Relaxed surfaces of LaMg2Pd (Cmcm)

Miller indices refer to the conventional cell with roughly a = 4.3 Å, b = 10.5 Å, c = 8.3 Å. A slab's termination, or an adsorbate's site, needn't be the most stable one. Unless it was free, the lattice is the bulk crystal's, which may come from another functional.

A (010) slab (4 La, 8 Mg and 4 Pd atoms), relaxed in RPBE:
16
Lattice="4.3975 0 0 0 8.488 0 0 0 24.9858" pbc="T T F"
La 0 6.366 7.896
Mg 2.199 0.56 8.8
Mg 2.199 3.684 8.8
Pd 0 2.122 9.607
Pd 2.199 6.366 9.853
Mg 0 4.696 10.864
Mg 0 8.036 10.864
La 2.199 2.122 11.865
La 2.199 6.366 13.121
Mg 0 0.452 14.122
Mg 0 3.792 14.122
Pd 2.199 2.122 15.133
Pd 0 6.366 15.379
Mg 2.199 4.804 16.186
Mg 2.199 7.928 16.186
La 0 2.122 17.09

A (010) slab with H added as an adsorbate (1 H, 8 La, 16 Mg and 8 Pd atoms), relaxed in RPBE with the first 18 atoms held:
33
Lattice="-8.795 0 0 -4.3975 -8.488 0 0 0 24.9858" pbc="T T F"
La -8.795 -2.122 6.646
La -4.398 -2.122 6.646
Mg -10.994 -7.928 7.55
Mg -6.596 -7.928 7.55
Mg -10.994 -4.804 7.55
Mg -6.596 -4.804 7.55
Pd -8.795 -6.366 8.357
Pd -4.398 -6.366 8.357
Pd -6.596 -2.122 8.603
Pd -2.199 -2.122 8.603
Mg -8.795 -3.792 9.614
Mg -4.398 -3.792 9.614
Mg -8.795 -0.452 9.614
Mg -4.398 -0.452 9.614
La -10.994 -6.366 10.615
La -6.596 -6.366 10.615
La -6.596 -2.122 11.871
La -2.199 -2.122 11.871
Mg -8.833 -8.03 12.875
Mg -4.359 -8.03 12.875
Mg -8.806 -4.708 12.873
Mg -4.386 -4.708 12.873
Pd -6.596 -6.418 13.671
Pd -10.994 -6.339 13.937
Pd -8.787 -2.134 14.122
Pd -4.405 -2.134 14.122
Mg -2.199 -3.719 14.93
Mg -2.199 -0.587 14.914
Mg -6.596 -0.519 14.937
Mg -6.596 -3.66 14.974
La -8.592 -6.296 15.821
La -4.601 -6.296 15.821
H -6.596 -4.992 16.514

A (010) slab with H added as an adsorbate (1 H, 8 La, 16 Mg and 8 Pd atoms), relaxed in RPBE with the first 18 atoms held:
33
Lattice="-8.795 0 0 -4.3975 -8.488 0 0 0 24.9858" pbc="T T F"
La -8.795 -2.122 6.646
La -4.398 -2.122 6.646
Mg -10.994 -7.928 7.55
Mg -6.596 -7.928 7.55
Mg -10.994 -4.804 7.55
Mg -6.596 -4.804 7.55
Pd -8.795 -6.366 8.357
Pd -4.398 -6.366 8.357
Pd -6.596 -2.122 8.603
Pd -2.199 -2.122 8.603
Mg -8.795 -3.792 9.614
Mg -4.398 -3.792 9.614
Mg -8.795 -0.452 9.614
Mg -4.398 -0.452 9.614
La -10.994 -6.366 10.615
La -6.596 -6.366 10.615
La -6.596 -2.122 11.871
La -2.199 -2.122 11.871
Mg -8.769 -8.018 12.894
Mg -4.424 -8.018 12.894
Mg -8.769 -4.714 12.894
Mg -4.424 -4.714 12.894
Pd -10.994 -6.366 13.768
Pd -6.596 -6.366 13.913
Pd -8.795 -2.122 14.123
Pd -4.398 -2.122 14.123
Mg -2.199 -3.644 14.903
Mg -6.596 -0.6 14.903
Mg -6.596 -3.724 14.961
Mg -2.199 -0.52 14.961
La -8.966 -6.366 15.916
La -4.227 -6.366 15.916
H -10.994 -6.366 17.127

A (010) slab with CO added as an adsorbate (1 C, 8 La, 16 Mg, 1 O and 8 Pd atoms), relaxed in RPBE with the first 18 atoms held:
34
Lattice="-8.795 0 0 -4.3975 -8.488 0 0 0 24.9858" pbc="T T F"
La -8.795 -2.122 6.646
La -4.398 -2.122 6.646
Mg -10.994 -7.928 7.55
Mg -6.596 -7.928 7.55
Mg -10.994 -4.804 7.55
Mg -6.596 -4.804 7.55
Pd -8.795 -6.366 8.357
Pd -4.398 -6.366 8.357
Pd -6.596 -2.122 8.603
Pd -2.199 -2.122 8.603
Mg -8.795 -3.792 9.614
Mg -4.398 -3.792 9.614
Mg -8.795 -0.452 9.614
Mg -4.398 -0.452 9.614
La -10.994 -6.366 10.615
La -6.596 -6.366 10.615
La -6.596 -2.122 11.871
La -2.199 -2.122 11.871
Mg -8.768 -8.015 12.915
Mg -4.425 -8.015 12.915
Mg -8.807 -4.746 12.901
Mg -4.386 -4.746 12.901
Pd -10.994 -6.397 13.83
Pd -6.597 -6.336 13.772
Pd -8.799 -2.134 14.092
Pd -4.394 -2.134 14.092
Mg -6.597 -3.668 14.831
Mg -2.199 -3.742 14.878
Mg -6.596 -0.535 14.92
Mg -2.199 -0.604 15.033
La -8.679 -6.414 16.07
La -4.515 -6.415 16.07
C -6.598 -7.553 16.426
O -6.597 -6.514 17.312

A (010) slab with CO added as an adsorbate (1 C, 8 La, 16 Mg, 1 O and 8 Pd atoms), relaxed in RPBE with the first 18 atoms held:
34
Lattice="-8.795 0 0 -4.3975 -8.488 0 0 0 24.9858" pbc="T T F"
La -8.795 -2.122 6.646
La -4.398 -2.122 6.646
Mg -10.994 -7.928 7.55
Mg -6.596 -7.928 7.55
Mg -10.994 -4.804 7.55
Mg -6.596 -4.804 7.55
Pd -8.795 -6.366 8.357
Pd -4.398 -6.366 8.357
Pd -6.596 -2.122 8.603
Pd -2.199 -2.122 8.603
Mg -8.795 -3.792 9.614
Mg -4.398 -3.792 9.614
Mg -8.795 -0.452 9.614
Mg -4.398 -0.452 9.614
La -10.994 -6.366 10.615
La -6.596 -6.366 10.615
La -6.596 -2.122 11.871
La -2.199 -2.122 11.871
Mg -8.771 -7.991 12.898
Mg -4.425 -8.001 12.885
Mg -8.78 -4.696 12.877
Mg -4.4 -4.723 12.903
Pd -10.996 -6.358 13.642
Pd -6.614 -6.329 13.876
Pd -8.776 -2.105 14.131
Pd -4.37 -2.133 14.097
Mg -6.577 -3.702 14.902
Mg -6.56 -0.559 14.884
Mg -2.221 -0.527 14.902
Mg -2.122 -3.697 15.018
La -4.239 -6.398 15.989
La -9.012 -6.237 15.991
C -10.929 -5.221 16.899
O -3.22 -4.933 17.533
